Relaxed structures: I4/mmm La2BiO2(101) on Fm-3m BaO(100)

3 cells of La2BiO2(101) on 6 of BaO(100), with [1-1-1] along [011]; the film is strained by +3.9% and −1.8% in the plane and −0.9% along its normal. The learned potential PET-MAD placed the film on the substrate, for up to three pairs of terminations. DFT then relaxed up to 6 Å on each side of the interface, with the rest of the substrate held and the rest of the film rigid, and the same atoms of each slab alone.

The interface (42 Ba, 9 Bi, 18 La and 60 O atoms), relaxed in r2SCAN+rVV10:
129
Lattice="-7.8013 0 0 -3.9007 -11.702 0 0 0 43.2" pbc="T T F"
Ba -7.802 -7.803 6.953
Ba -3.901 -7.803 6.953
Ba -7.802 -3.902 6.953
Ba -3.901 -3.902 6.953
Ba -3.901 -0.001 6.953
Ba 0 -0.001 6.953
O -9.757 -9.76 7.091
O -5.856 -9.76 7.091
O -5.856 -5.859 7.091
O -1.955 -5.859 7.091
O -5.856 -1.959 7.091
O -1.955 -1.959 7.091
O -7.809 -11.698 9.625
O -3.908 -11.698 9.625
O -7.809 -7.797 9.625
O -3.908 -7.797 9.625
O -7.809 -3.897 9.625
O -3.908 -3.897 9.625
Ba -9.749 -9.748 9.683
Ba -5.848 -9.748 9.683
Ba -9.749 -5.847 9.683
Ba -5.848 -5.847 9.683
Ba -5.848 -1.947 9.683
Ba -1.947 -1.947 9.683
O -9.752 -9.752 12.463
O -5.851 -9.752 12.463
Ba -7.801 -7.801 12.463
Ba -3.901 -7.801 12.463
O -5.851 -5.851 12.463
O -1.95 -5.851 12.463
Ba -7.801 -3.901 12.463
Ba -3.901 -3.901 12.463
O -5.851 -1.95 12.463
O -1.95 -1.95 12.463
Ba -3.901 0 12.463
Ba 0 0 12.463
Ba -9.752 -9.752 15.221
Ba -5.851 -9.752 15.221
O -7.801 -7.801 15.221
O -3.901 -7.801 15.221
Ba -5.851 -5.851 15.221
Ba -1.95 -5.851 15.221
O -7.801 -3.901 15.221
O -3.901 -3.901 15.221
Ba -5.851 -1.95 15.221
Ba -1.95 -1.95 15.221
O -3.901 0 15.221
O 0 0 15.221
O -9.752 -9.752 17.98
O -5.851 -9.752 17.98
Ba -7.801 -7.801 17.98
Ba -3.901 -7.801 17.98
O -5.851 -5.851 17.98
O -1.95 -5.851 17.98
Ba -7.801 -3.901 17.98
Ba -3.901 -3.901 17.98
O -5.851 -1.95 17.98
O -1.95 -1.95 17.98
Ba -3.901 0 17.98
Ba 0 0 17.98
O -7.762 -11.677 20.724
Ba -5.9 -9.757 20.727
Ba -9.682 -9.74 20.704
Ba -5.856 -1.95 20.696
O -3.953 -11.647 20.779
O -7.706 -7.784 20.753
O -3.953 -7.823 20.751
Ba -9.672 -5.816 20.765
Ba -5.867 -5.843 20.764
O -7.76 -3.925 20.803
O -3.922 -3.943 20.785
Ba -1.959 -1.945 20.766
O -9.786 -9.741 23.247
O -5.955 -1.942 23.223
Ba -3.786 -7.838 23.314
O -1.971 -5.912 23.32
Ba -3.903 -11.661 23.424
O -2.058 -2.034 23.366
Ba -3.891 -3.869 23.464
Ba -4.091 -0.058 23.616
Ba -7.77 -3.714 23.691
Ba -7.869 -7.747 23.861
O -5.681 -5.967 23.935
O -6.006 -9.942 24.042
La -5.099 -6.119 26.199
O -6.663 -7.847 26.291
O -5.101 -3.777 26.331
La -6.059 -10.088 26.363
Bi -9.503 -5.245 26.378
O -3.806 -0.145 26.35
Bi -10.652 -8.814 26.57
Bi -7.954 -1.02 26.669
La -3.3 -2.354 26.822
La -9.121 -11.319 28.147
La -6.549 -3.506 28.149
La -7.905 -7.461 28.179
O -6.123 -5.825 28.403
O -7.364 -9.755 28.475
O -4.747 -1.935 28.561
Bi -2.119 -4.731 29.361
Bi -3.439 -8.625 29.481
Bi -0.862 -0.854 29.538
O -8.506 -11.54 30.487
O -7.202 -7.632 30.48
O -5.907 -3.735 30.471
La -5.47 -6.042 30.639
La -6.754 -9.948 30.692
La -4.143 -2.153 30.769
La -10.231 -10.976 31.904
La -8.931 -7.075 31.904
La -7.63 -3.175 31.904
O -8.501 -9.386 32.338
O -7.2 -5.485 32.338
O -5.9 -1.584 32.338
Bi -4.641 -8.322 33.724
Bi -3.341 -4.421 33.724
Bi -2.041 -0.52 33.724
O -9.68 -11.176 34.276
O -8.379 -7.275 34.276
O -7.079 -3.375 34.276
La -7.954 -9.58 34.56
La -6.654 -5.679 34.56
La -5.354 -1.778 34.56
La -11.223 -10.679 35.794
La -9.923 -6.779 35.794
La -8.623 -2.878 35.794
O -9.612 -9.055 36.209
O -8.312 -5.154 36.209
O -7.012 -1.253 36.209

The strained slab of I4/mmm La2BiO2(101) alone (9 Bi, 18 La and 18 O atoms), relaxed in r2SCAN+rVV10:
45
Lattice="-7.8013 0 0 -3.9007 -11.702 0 0 0 23.04" pbc="T T F"
Bi -10.517 -8.858 6.719
Bi -9.19 -4.91 6.715
Bi -7.904 -1.032 6.717
O -6.326 -7.843 6.808
O -5.013 -3.947 6.807
O -3.709 -0.047 6.811
La -6.011 -10.106 6.999
La -4.716 -6.209 6.989
La -3.404 -2.311 7.003
La -9.157 -11.293 8.449
La -7.861 -7.388 8.455
La -6.553 -3.491 8.455
O -7.367 -9.701 8.838
O -6.06 -5.807 8.837
O -4.766 -1.904 8.84
Bi -3.481 -8.608 9.636
Bi -2.153 -4.655 9.634
Bi -0.863 -0.78 9.634
O -8.547 -11.486 10.801
O -7.248 -7.583 10.8
O -5.942 -3.688 10.801
La -6.795 -9.903 11.05
La -5.493 -6.002 11.051
La -4.191 -2.099 11.054
La -10.305 -10.91 12.174
La -9.005 -7.009 12.174
La -7.704 -3.109 12.174
O -8.575 -9.32 12.607
O -7.274 -5.419 12.607
O -5.974 -1.518 12.607
Bi -4.715 -8.256 13.993
Bi -3.415 -4.355 13.993
Bi -2.114 -0.454 13.993
O -9.753 -11.11 14.545
O -8.453 -7.209 14.545
O -7.153 -3.309 14.545
La -8.028 -9.514 14.83
La -6.728 -5.613 14.83
La -5.428 -1.713 14.83
La -11.297 -10.614 16.064
La -9.997 -6.713 16.064
La -8.696 -2.812 16.064
O -9.686 -8.989 16.479
O -8.386 -5.088 16.479
O -7.085 -1.187 16.479

The interface (42 Ba, 9 Bi, 18 La and 60 O atoms), relaxed in r2SCAN+rVV10:
129
Lattice="-7.8013 0 0 -3.9007 -11.702 0 0 0 43.2" pbc="T T F"
Ba -7.802 -7.803 7.186
Ba -3.901 -7.803 7.186
Ba -7.802 -3.902 7.186
Ba -3.901 -3.902 7.186
Ba -3.901 -0.001 7.186
Ba 0 -0.001 7.186
O -9.757 -9.76 7.324
O -5.856 -9.76 7.324
O -5.856 -5.859 7.324
O -1.955 -5.859 7.324
O -5.856 -1.959 7.324
O -1.955 -1.959 7.324
O -7.809 -11.698 9.857
O -3.908 -11.698 9.857
Ba -9.749 -9.748 9.915
Ba -5.848 -9.748 9.915
O -7.809 -7.797 9.857
O -3.908 -7.797 9.857
Ba -9.749 -5.847 9.915
Ba -5.848 -5.847 9.915
O -7.809 -3.897 9.857
O -3.908 -3.897 9.857
Ba -5.848 -1.947 9.915
Ba -1.947 -1.947 9.915
O -9.752 -9.752 12.696
O -5.851 -9.752 12.696
Ba -7.801 -7.801 12.696
Ba -3.901 -7.801 12.696
O -5.851 -5.851 12.696
O -1.95 -5.851 12.696
Ba -7.801 -3.901 12.696
Ba -3.901 -3.901 12.696
O -5.851 -1.95 12.696
O -1.95 -1.95 12.696
Ba -3.901 0 12.696
Ba 0 0 12.696
Ba -9.752 -9.752 15.454
Ba -5.851 -9.752 15.454
O -7.801 -7.801 15.454
O -3.901 -7.801 15.454
Ba -5.851 -5.851 15.454
Ba -1.95 -5.851 15.454
O -7.801 -3.901 15.454
O -3.901 -3.901 15.454
Ba -5.851 -1.95 15.454
Ba -1.95 -1.95 15.454
O -3.901 0 15.454
O 0 0 15.454
O -9.752 -9.752 18.212
O -5.851 -9.752 18.212
Ba -7.801 -7.801 18.212
Ba -3.901 -7.801 18.212
O -5.851 -5.851 18.212
O -1.95 -5.851 18.212
Ba -7.801 -3.901 18.212
Ba -3.901 -3.901 18.212
O -5.851 -1.95 18.212
O -1.95 -1.95 18.212
Ba -3.901 0 18.212
Ba 0 0 18.212
O -7.792 -11.664 20.924
Ba -9.816 -9.752 20.939
Ba -5.863 -9.748 20.903
O -7.717 -7.814 20.933
Ba -9.753 -5.867 20.943
Ba -5.853 -5.854 21.002
O -7.724 -3.887 21.019
Ba -5.823 -1.956 21.015
Ba -1.901 -1.951 20.983
O -4.004 -7.811 21.081
O -3.912 -3.926 21.073
O -0.017 -0.006 21.184
O -9.923 -9.674 23.434
O -2.009 -5.895 23.489
Ba -7.793 -11.658 23.584
O -1.941 -1.973 23.555
Ba -7.966 -7.76 23.675
Ba -3.746 -3.982 23.711
Ba -3.914 -7.872 23.838
Ba -7.789 -3.819 23.794
O -5.649 -1.905 23.832
Ba -11.639 -11.689 23.898
O -5.824 -5.886 24.038
O -6.025 -9.832 24.381
O -8.9 -11.362 26.091
O -6.686 -3.584 26.113
O -7.664 -7.518 26.183
La -4.985 -1.958 26.352
La -6.042 -5.849 26.482
La -7.047 -9.796 26.622
La -10.498 -10.8 27.849
La -9.274 -6.996 27.86
La -8.13 -3.074 27.904
O -6.381 -1.434 28.018
O -8.794 -9.274 28.142
O -7.628 -5.366 28.119
Bi -3.589 -4.272 28.499
Bi -4.769 -8.181 28.7
Bi -2.29 -0.433 28.858
O -9.979 -11.078 30.032
O -7.386 -3.273 30.043
O -8.674 -7.171 30.057
La -5.682 -1.671 30.429
La -8.245 -9.48 30.491
La -6.966 -5.58 30.456
La -3.963 -10.489 31.583
La -2.663 -6.588 31.583
La -1.363 -2.688 31.583
O -10.039 -8.895 31.857
O -8.739 -4.995 31.857
O -7.438 -1.094 31.857
Bi -6.085 -7.89 33.092
Bi -4.785 -3.989 33.092
Bi -3.485 -0.088 33.092
O -11.207 -10.679 33.829
O -9.907 -6.778 33.829
O -8.607 -2.878 33.829
La -9.454 -9.082 34.201
La -8.153 -5.181 34.201
La -6.853 -1.281 34.201
La -4.806 -10.26 35.648
La -3.506 -6.359 35.648
La -2.205 -2.459 35.648
O -3.207 -8.624 35.826
O -1.906 -4.724 35.826
O -0.606 -0.823 35.826
Bi -8.154 -11.54 35.998
Bi -6.854 -7.64 35.998
Bi -5.553 -3.739 35.998

The strained slab of I4/mmm La2BiO2(101) alone (9 Bi, 18 La and 18 O atoms), relaxed in r2SCAN+rVV10:
45
Lattice="-7.8013 0 0 -3.9007 -11.702 0 0 0 23.04" pbc="T T F"
O -8.88 -11.4 6.625
O -7.579 -7.498 6.626
O -6.282 -3.595 6.625
La -7.271 -9.77 7.047
La -5.971 -5.87 7.046
La -4.672 -1.968 7.046
La -10.564 -10.864 8.269
La -9.264 -6.964 8.268
La -7.963 -3.064 8.268
O -8.846 -9.265 8.539
O -7.546 -5.364 8.539
O -6.245 -1.464 8.54
Bi -4.812 -8.216 9.177
Bi -3.517 -4.326 9.172
Bi -2.209 -0.406 9.179
O -9.975 -11.07 10.462
O -8.674 -7.17 10.462
O -7.376 -3.268 10.461
La -8.26 -9.473 10.924
La -6.96 -5.574 10.923
La -5.66 -1.671 10.923
La -3.958 -10.487 12.024
La -2.657 -6.586 12.024
La -1.357 -2.686 12.024
O -10.033 -8.893 12.298
O -8.733 -4.993 12.298
O -7.433 -1.092 12.298
Bi -6.08 -7.888 13.533
Bi -4.779 -3.987 13.533
Bi -3.479 -0.086 13.533
O -11.201 -10.677 14.27
O -9.901 -6.776 14.27
O -8.601 -2.876 14.27
La -9.448 -9.08 14.642
La -8.148 -5.179 14.642
La -6.848 -1.278 14.642
La -4.8 -10.258 16.089
La -3.5 -6.357 16.089
La -2.2 -2.457 16.089
O -3.201 -8.623 16.267
O -1.901 -4.722 16.267
O -0.6 -0.821 16.267
Bi -8.148 -11.538 16.439
Bi -6.848 -7.638 16.439
Bi -5.548 -3.737 16.439
